Relaxed structures: P-31m Ta2N(10-10) on Pna21 CdP2(010)

2 cells of Ta2N(10-10) on 1 of CdP2(010), with [1-210] along [001]; the film is strained by +0.7% and −2.1% in the plane and +0.5% along its normal. The learned potential PET-MAD placed the film on the substrate, for up to three pairs of terminations. DFT then relaxed up to 6 Å on each side of the interface, with the rest of the substrate held and the rest of the film rigid, and the same atoms of each slab alone.

The interface (14 Cd, 18 N, 28 P and 36 Ta atoms), relaxed in r2SCAN+rVV10:
96
Lattice="5.1701 0 0 0 9.9192 0 0 0 46.08" pbc="T T F"
Cd 5.036 1.208 6.978
P 3.156 9.587 7.4
P 1.864 1.167 8.46
P 4.423 8.567 8.859
Cd 2.388 3.349 9.626
P 0.7 9.915 9.903
P 0.666 5.179 10.021
Cd 2.645 8.373 10.731
P 4.42 3.811 11.072
P 1.766 6.155 11.627
Cd 5.155 1.514 11.88
P 3.342 4.927 12.588
P 3.357 9.857 12.802
Cd 0.003 6.48 13.487
P 1.79 1.186 13.71
P 4.375 8.733 14.345
Cd 2.588 3.439 14.569
P 0.772 0.062 15.254
P 0.772 5.022 15.503
Cd 2.588 8.398 16.188
P 4.375 3.774 16.411
P 1.79 6.145 17.046
Cd 0.003 1.521 17.27
P 3.357 4.897 17.955
P 3.357 9.857 18.204
Cd 0.003 6.48 18.889
P 1.79 1.186 19.113
P 4.375 8.733 19.748
Cd 2.588 3.439 19.971
P 0.839 0.013 20.675
P 0.802 5.085 20.862
P 4.514 3.657 21.644
Cd 2.664 8.373 21.659
P 2.008 6.006 22.414
Cd 0.15 1.503 22.675
P 3.122 4.293 23.15
P 3.656 9.763 23.74
Cd 1.278 6.484 24.783
P 0.005 8.729 24.907
P 1.009 1.937 25.105
Cd 3.952 5.118 25.336
P 2.979 1.133 25.447
Ta 1.271 9.777 26.849
Ta 4.611 2.454 26.976
Ta 4.599 7.502 26.982
N 2.91 3.604 27.053
Ta 1.202 4.657 27.051
N 2.902 8.58 27.073
N 0.349 1.118 28.39
N 0.331 6.093 28.392
Ta 2.042 7.308 28.425
Ta 2.054 2.343 28.519
Ta 3.777 4.881 28.455
Ta 3.784 9.847 28.481
Ta 4.654 2.35 29.997
N 2.925 3.62 30.023
Ta 1.199 4.886 29.996
Ta 4.639 7.308 29.98
N 2.912 8.57 30.002
Ta 1.195 9.831 29.977
Ta 2.064 2.357 31.541
N 0.344 3.616 31.517
Ta 3.788 4.874 31.532
Ta 2.061 7.312 31.523
N 0.34 8.571 31.514
Ta 3.79 9.832 31.53
N 2.929 1.136 33.063
Ta 4.645 2.368 33.065
Ta 1.209 4.86 33.063
N 2.929 6.095 33.063
Ta 4.645 7.328 33.065
Ta 1.209 9.819 33.063
Ta 2.071 2.354 34.591
N 0.342 3.612 34.605
Ta 3.783 4.87 34.593
Ta 2.071 7.314 34.591
N 0.342 8.572 34.605
Ta 3.783 9.83 34.593
Ta 4.665 2.348 36.127
N 2.928 3.614 36.121
Ta 1.187 4.877 36.129
Ta 4.665 7.307 36.127
N 2.928 8.573 36.121
Ta 1.187 9.837 36.129
N 0.346 1.135 37.726
Ta 2.051 2.359 37.656
Ta 3.808 4.865 37.662
N 0.346 6.094 37.726
Ta 2.051 7.318 37.656
Ta 3.808 9.824 37.662
Ta 4.609 2.559 39.051
Ta 1.248 4.67 39.059
Ta 4.609 7.518 39.051
Ta 1.248 9.63 39.059
N 2.925 3.608 39.207
N 2.925 8.567 39.207

The strained slab of P-31m Ta2N(10-10) alone (18 N and 36 Ta atoms), relaxed in r2SCAN+rVV10:
54
Lattice="5.1701 0 0 0 9.9192 0 0 0 25.6" pbc="T T F"
N 3.005 3.639 6.668
N 3.005 8.598 6.668
Ta 4.653 2.554 6.819
Ta 1.358 4.723 6.818
Ta 4.653 7.513 6.819
Ta 1.358 9.682 6.818
N 0.421 1.159 8.125
N 0.421 6.118 8.125
Ta 2.138 2.388 8.175
Ta 3.873 4.888 8.175
Ta 2.138 7.348 8.175
Ta 3.873 9.848 8.175
Ta 4.738 2.381 9.71
Ta 1.273 4.897 9.71
Ta 4.738 7.34 9.71
Ta 1.273 9.856 9.71
N 3.006 3.639 9.753
N 3.006 8.598 9.753
Ta 2.146 2.377 11.256
N 0.42 3.639 11.255
Ta 3.865 4.901 11.257
Ta 2.146 7.336 11.256
N 0.42 8.598 11.255
Ta 3.865 9.861 11.257
N 3.007 1.161 12.799
Ta 4.723 2.393 12.8
Ta 1.288 4.885 12.798
N 3.007 6.12 12.799
Ta 4.723 7.353 12.8
Ta 1.288 9.844 12.798
Ta 2.15 2.38 14.326
N 0.421 3.637 14.34
Ta 3.861 4.895 14.328
Ta 2.15 7.339 14.326
N 0.421 8.597 14.34
Ta 3.861 9.855 14.328
Ta 4.743 2.373 15.862
N 3.006 3.639 15.857
Ta 1.265 4.902 15.864
Ta 4.743 7.332 15.862
N 3.006 8.598 15.857
Ta 1.265 9.862 15.864
Ta 2.129 2.384 17.392
Ta 3.886 4.89 17.398
Ta 2.129 7.343 17.392
Ta 3.886 9.85 17.398
N 0.424 1.16 17.461
N 0.424 6.119 17.461
Ta 4.688 2.584 18.786
Ta 1.326 4.696 18.795
Ta 4.688 7.543 18.786
Ta 1.326 9.655 18.795
N 3.003 3.633 18.942
N 3.003 8.592 18.942
